Relaxed structures: amorphous Ti52Ta30Al18 oxide

A learned potential made each cell by melting and quenching, and DFT then relaxed it at 0 K.

A cell of the glass, with its volume free (Al6O68Ta10Ti17), relaxed in r2SCAN+rVV10:
101
Lattice="10.6279 0 0 0 10.6279 0 0 0 10.6279" pbc="T T T"
Ta 4.511 9.892 0.039
Ti 1.828 1.655 0.072
Ti 4.925 2.944 0.102
O 4.042 7.697 0.23
O 1.053 3.763 0.266
O 5.418 5.08 0.401
O 2.407 0.088 0.726
Ti 9.875 4.383 0.745
Ti 7.048 5.917 0.732
Ti 0.08 7.887 0.791
Ti 7.837 9.241 0.828
O 3.24 2.775 0.928
O 9.123 0.211 0.958
O 2.909 5.481 0.963
O 9.278 2.613 1.271
O 6.869 7.628 1.345
O 8.347 5.081 1.599
O 6.007 2.849 1.663
O 1.066 1.998 1.919
O 1.693 8.114 1.915
Ta 2.029 3.986 1.976
O 4.177 9.609 1.958
Ti 3.022 6.894 2.204
O 9.388 8.311 2.179
Ti 10.115 1.15 2.364
O 0.168 4.498 2.431
O 7.052 9.955 2.413
Al 2.326 9.926 2.467
Ti 5.715 8.845 2.899
O 0.492 10.271 2.873
O 4.527 7.285 3.088
O 3.74 3.474 3.324
O 2.135 5.627 3.271
Ta 5.767 3.361 3.413
O 2.8 0.772 3.533
O 5.888 5.2 3.497
Ti 8.788 7.717 3.749
O 6.935 7.734 3.929
O 9.419 1.488 4.013
O 9.705 6.238 3.972
O 7.441 3.179 4.224
O 2.23 9.031 4.161
O 1.464 3.266 4.266
Ta 0.434 5.014 4.482
O 5.056 9.63 4.456
Ta 2.985 2.174 4.609
Al 0.58 9.643 4.552
O 5.055 1.911 4.734
Ti 5.876 6.42 4.931
O 9.66 8.779 5.014
Ti 8.7 2.478 5.314
Al 3.512 8.83 5.356
O 9.795 4.027 5.537
O 0.629 0.351 5.669
O 4.302 7.185 5.678
O 1.33 5.923 5.773
Ta 5.689 0.31 5.861
O 7.597 6.845 5.992
O 7.256 1.5 6.19
O 5.956 5.148 6.223
O 6.884 9.542 6.305
O 3.868 10.281 6.345
O 2.847 2.009 6.588
Al 2.868 6.429 6.584
O 2.306 8.194 6.577
O 3.39 4.699 6.673
Ti 8.397 8.67 6.724
O 9.663 2.141 7.113
Ti 0.035 0.581 7.326
O 7.711 3.834 7.492
O 9.343 10.054 7.457
O 5.237 1.078 7.619
Ta 7.185 5.796 7.612
O 9.273 5.692 7.807
Al 3.352 0.476 7.866
Ta 2.717 3.514 7.915
Ti 9.71 3.928 7.864
O 0.952 3.966 7.967
O 1.608 10.362 7.975
Ti 6.804 2.178 8.052
O 0.002 7.784 8.11
O 7.903 7.753 8.179
Ta 1.678 8.462 8.42
O 2.765 6.706 8.5
O 5.52 6.309 8.577
O 2.854 1.801 9.05
O 3.685 9.646 8.983
O 5.826 3.183 9.148
O 7.788 1.244 9.205
Al 9.304 7.014 9.169
O 3.574 4.244 9.443
O 0.223 1.266 9.648
O 9.362 3.564 9.637
O 7.801 5.93 9.722
Ta 4.147 6.109 9.842
O 1.172 8.692 10.234
Ti 9.193 1.637 10.293
O 9.156 8.428 10.357
O 6.347 9.531 10.396
O 4.928 1.09 10.603
O 10.387 6.257 10.627

A cell of the glass, with its volume free (Al6O68Ta10Ti17), relaxed in r2SCAN+rVV10:
101
Lattice="10.6243 0 0 0 10.6243 0 0 0 10.6243" pbc="T T T"
Ta 1.455 7.982 0.095
O 0.949 9.948 0.439
O 9.476 2.741 0.513
Ti 7.785 3.598 0.561
O 7.794 8.526 0.584
Ta 6.413 7.298 0.703
O 7.264 1.826 0.921
Al 1.555 4.672 0.94
Ti 7.804 10.33 0.948
O 5.902 10.41 0.915
O 3.316 4.634 1.085
O 7.177 5.516 1.142
O 1.117 6.408 1.077
Ta 2.241 0.694 1.19
O 2.885 8.452 1.313
O 1.203 2.153 1.516
O 5.27 3.351 1.6
O 4.89 6.778 1.855
Ta 5.624 1.474 1.967
Al 10.247 2.954 2.086
O 3.829 1.003 2.193
O 8.566 3.942 2.403
O 0.655 4.396 2.472
O 8.227 10.091 2.637
Ti 3.495 7.554 2.74
O 9.577 6.504 2.837
O 1.75 10.435 2.839
O 7.098 7.494 2.859
Ti 4.321 4.575 2.952
Ta 7.856 5.648 3.041
O 9.969 1.644 3.191
O 2.927 5.823 3.34
Ti 0.652 6.146 3.271
O 1.454 7.864 3.533
O 6.366 1.432 3.574
O 6.087 4.891 3.611
Al 7.582 8.937 3.801
O 3.919 8.898 3.957
O 4.005 3.268 4.1
Ti 1.917 9.448 4.282
Ti 10.575 1.474 4.769
O 6.459 9.86 4.827
O 1.895 1.614 4.885
O 7.979 5.689 5.03
O 0.138 5.897 5.035
O 8.774 8.471 5.039
O 0.492 10.205 5.201
Ti 7.09 1.011 5.306
O 7.072 2.918 5.345
O 10.411 3.245 5.339
O 8.88 0.597 5.385
Ti 6.351 4.497 5.585
O 4.503 0.647 5.652
Ta 3.428 2.188 5.734
O 4.742 5.54 5.666
Ti 4.702 9.347 5.781
Ti 9.191 6.888 6.033
O 2.418 3.978 6.128
O 2.772 8.785 6.064
Al 9.702 9.645 6.065
O 5.765 7.965 6.242
Ta 0.598 4.52 6.434
O 10.593 8.076 6.672
O 4.955 3.374 6.868
O 6.835 1.035 7.124
O 1.99 6.137 7.098
Ta 3.737 5.247 7.218
O 9.735 5.564 7.34
O 7.086 4.573 7.439
O 7.922 7.276 7.386
Ti 1.722 8.144 7.412
O 2.758 1.853 7.547
O 9.389 10.29 7.701
O 4.625 9.433 7.846
O 0.353 3.356 7.916
O 4.676 6.542 8.147
O 1.368 9.816 8.089
Ti 6.399 2.672 8.219
Ta 6.086 7.974 8.154
Ti 8.135 5.607 8.442
Al 7.947 0.429 8.454
O 8.222 2.269 8.74
O 6.942 9.601 8.766
O 3.426 4.164 8.892
Ti 2.021 2.647 8.973
O 5.478 1.393 9.218
O 2.362 7.606 9.188
Ta 10.594 10.207 9.306
O 0.594 1.453 9.475
Al 10.022 3.122 9.485
O 6.916 6.618 9.506
Ti 4.914 10.234 9.58
O 10.421 8.303 9.738
O 6.163 3.772 9.839
O 8.85 4.578 9.761
O 8.866 0.148 10.086
O 0.972 3.971 10.111
O 5.245 8.281 10.115
O 3.345 10.484 10.285
O 3.162 2.258 10.478
Ti 4.327 3.657 10.478

A cell of the glass, with its volume free (Al6O70Ta10Ti18), relaxed in r2SCAN+rVV10:
104
Lattice="10.7323 0 0 0 10.7323 0 0 0 10.7323" pbc="T T T"
O 1.293 3.884 0.035
Ti 10.337 7.6 0.018
O 6.014 5.64 0.145
Ta 5.261 7.589 0.111
O 2.372 0.26 0.227
O 1.055 6.518 0.189
O 5.367 0.984 0.521
Ti 2.433 5.445 0.52
O 9.105 10.601 0.616
O 0.333 1.617 0.718
Ti 10.41 3.37 0.839
O 4.562 9.212 1.016
Ti 0.494 10.463 1.059
O 3.746 6.949 1.192
O 2.782 2.381 1.42
Ta 7.527 5.602 1.383
O 6.789 7.541 1.38
O 10.021 8.169 1.624
Ti 4.058 1.042 1.702
O 9.108 4.488 1.857
O 7.712 1.839 2.197
O 1.702 9.306 2.194
O 6.461 4.293 2.311
O 2.555 4.886 2.299
Ti 8.617 0.28 2.591
Ta 3.58 8.551 2.558
O 10.415 10.377 2.695
O 4.77 2.247 2.828
O 0.343 3.595 2.774
O 7.358 9.751 2.779
Ti 2.081 3.031 3.046
O 3.787 10.502 3.064
O 7.985 6.257 3.159
Ti 0.265 8.285 3.219
O 10.686 6.405 3.283
O 2.19 7.335 3.299
O 5.218 7.767 3.337
Ti 7.182 8.036 3.266
Ta 6.53 2.73 3.407
O 1.853 1.345 3.759
Ta 9.664 4.917 3.805
Ti 2.567 5.699 4.077
O 9.159 8.341 4.085
O 9.173 1.07 4.223
O 6.381 0.976 4.425
O 8.179 3.555 4.36
O 2.953 3.819 4.475
O 3.553 8.87 4.731
Ta 2.508 10.552 4.692
O 0.869 9.558 4.971
O 4.169 5.965 5.053
Al 4.87 7.664 5.143
O 10.511 3.778 5.154
O 6.765 7.883 5.16
O 5.611 3.242 5.252
O 1.357 5.801 5.36
O 9.32 6.034 5.546
Ta 9.372 2.308 5.568
Ti 8.67 7.86 5.765
Ti 4.262 4.177 5.951
O 3.103 0.632 6.202
Ti 6.205 1.197 6.162
O 8.937 9.661 6.34
O 0.024 1.058 6.419
O 7.778 1.892 6.571
O 10.507 7.883 6.743
Ti 10.659 9.855 6.686
Ti 0.272 6.177 6.789
O 2.877 3.342 6.928
O 4.57 7.8 6.93
O 6.158 10.174 6.885
O 5.048 1.927 7.528
O 7.64 7.617 7.534
O 9.752 3.051 7.588
O 4.798 5.028 7.557
O 1.924 6.382 7.74
Ti 3.101 1.836 7.78
Ta 6.056 8.597 7.858
O 1.499 9.694 7.857
Al 10.569 1.615 8.131
O 9.959 5.752 8.344
Ti 3.587 6.447 8.27
O 9.814 0.131 8.647
O 7.572 5.162 8.567
Al 9.053 4.208 8.671
O 1.414 1.707 8.826
O 3.979 10.723 8.825
Al 8.478 6.723 8.885
O 5.539 6.874 8.995
Al 5.878 5 9.113
O 7.199 0.717 9.236
Ta 2.512 9.704 9.403
Ta 5.524 1.622 9.47
O 3.477 8.071 9.502
O 9.098 8.368 9.459
O 3.599 2.375 9.588
O 6.108 3.328 9.651
O 6.351 9.024 9.695
Ti 8.487 10.224 9.702
O 3.565 5.364 9.799
O 9.314 3.39 10.181
O 0.753 9.173 10.404
Al 2.025 2.125 10.512
O 8.771 6.272 10.676

A cell of the glass, with its volume free (Al6O68Ta10Ti17), relaxed in r2SCAN+rVV10:
101
Lattice="10.7547 0 0 0 10.7547 0 0 0 10.7547" pbc="T T T"
O 4.927 8.725 0.015
O 9.618 0.66 0.178
O 7.696 2.53 0.322
Ti 2.595 0.575 0.555
O 3.377 3.896 0.562
Al 8.44 4.155 0.624
O 8.079 8.265 0.623
O 3.267 7.134 0.881
Ti 9.613 7.382 0.872
O 7.235 10.418 0.865
Ti 2.44 5.503 1.082
O 3.963 1.469 1.233
O 9.389 5.633 1.366
O 0.309 8.393 1.394
O 10.18 3.13 1.57
O 2.816 9.713 1.646
O 1.082 0.656 1.744
Ti 10.053 1.325 1.785
Ta 4.384 8.56 1.95
O 6.145 7.77 2.203
Ta 3.904 3.06 2.29
O 7.724 4.141 2.349
O 1.153 5.515 2.277
Ti 7.385 9.068 2.266
Al 10.415 4.646 2.397
Ti 0.948 9.642 2.523
O 3.636 5.003 2.722
O 5.403 10.086 2.653
O 8.87 8.034 3.03
O 5.538 2.743 3.071
O 10.13 10.589 3.103
O 8.55 1.617 3.161
O 2.504 2.541 3.402
Ti 7.344 2.983 3.521
O 3.785 7.609 3.454
O 1.758 8.991 3.999
O 10.062 4.382 4.064
O 7.53 9.888 4.098
Ti 3.438 6.001 4.306
Al 8.943 0.281 4.425
Ti 5.619 10.668 4.39
O 3.77 0.294 4.481
O 7.258 6.768 4.821
Ti 8.7 8.006 4.853
O 4.853 5.168 5.026
O 6.561 1.363 5.055
Ti 2.45 1.777 5.107
O 7.346 3.828 5.305
O 1.871 5.49 5.262
O 9.947 6.752 5.362
O 9.727 9.668 5.42
O 5.191 9.22 5.484
Ta 2.991 9.367 5.459
O 1.55 0.155 5.597
Ta 10.741 5.055 5.627
O 0.826 2.746 5.701
Ti 6.445 5.54 5.771
O 8.928 1.521 5.861
O 3.498 7.355 5.881
O 3.605 2.741 5.987
Ta 7.293 2.335 6.622
O 7.796 8.499 6.705
O 1.647 8.593 6.65
Ti 0.246 9.883 6.73
O 9.641 4.104 6.914
Al 6.033 8.448 6.871
O 3.536 10.518 7.023
Ti 10.514 2.308 7.095
O 5.806 6.705 7.095
Ta 2.427 6.553 7.3
O 5.64 1.705 7.351
Al 4.413 3.438 7.388
O 6.115 4.185 7.518
O 0.631 5.95 7.494
O 0.03 0.65 7.727
O 3.258 4.869 7.751
O 10.274 8.683 7.909
O 8.356 6.056 7.963
O 8.196 1.968 8.32
O 0.873 3.241 8.302
Ti 8.686 8.12 8.343
O 5.523 9.433 8.253
Ta 4.529 0.391 8.454
O 3.776 2.476 8.767
Ti 9.939 5.369 8.758
O 2.83 7.584 8.761
Ta 6.505 5.74 8.927
O 8.184 9.828 9.131
O 6.95 7.602 9.293
Ta 2.244 3.457 9.536
O 6.082 0.528 9.722
O 4.824 6.001 9.658
O 3.223 10.668 9.725
O 9.806 6.971 9.812
O 9.566 4.154 9.897
Al 3.964 7.443 10.033
Ta 7.95 1.066 10.059
Ti 6.685 9.298 10.111
O 1.592 5.188 10.202
O 7.19 4.985 10.414
O 1.672 2.03 10.52
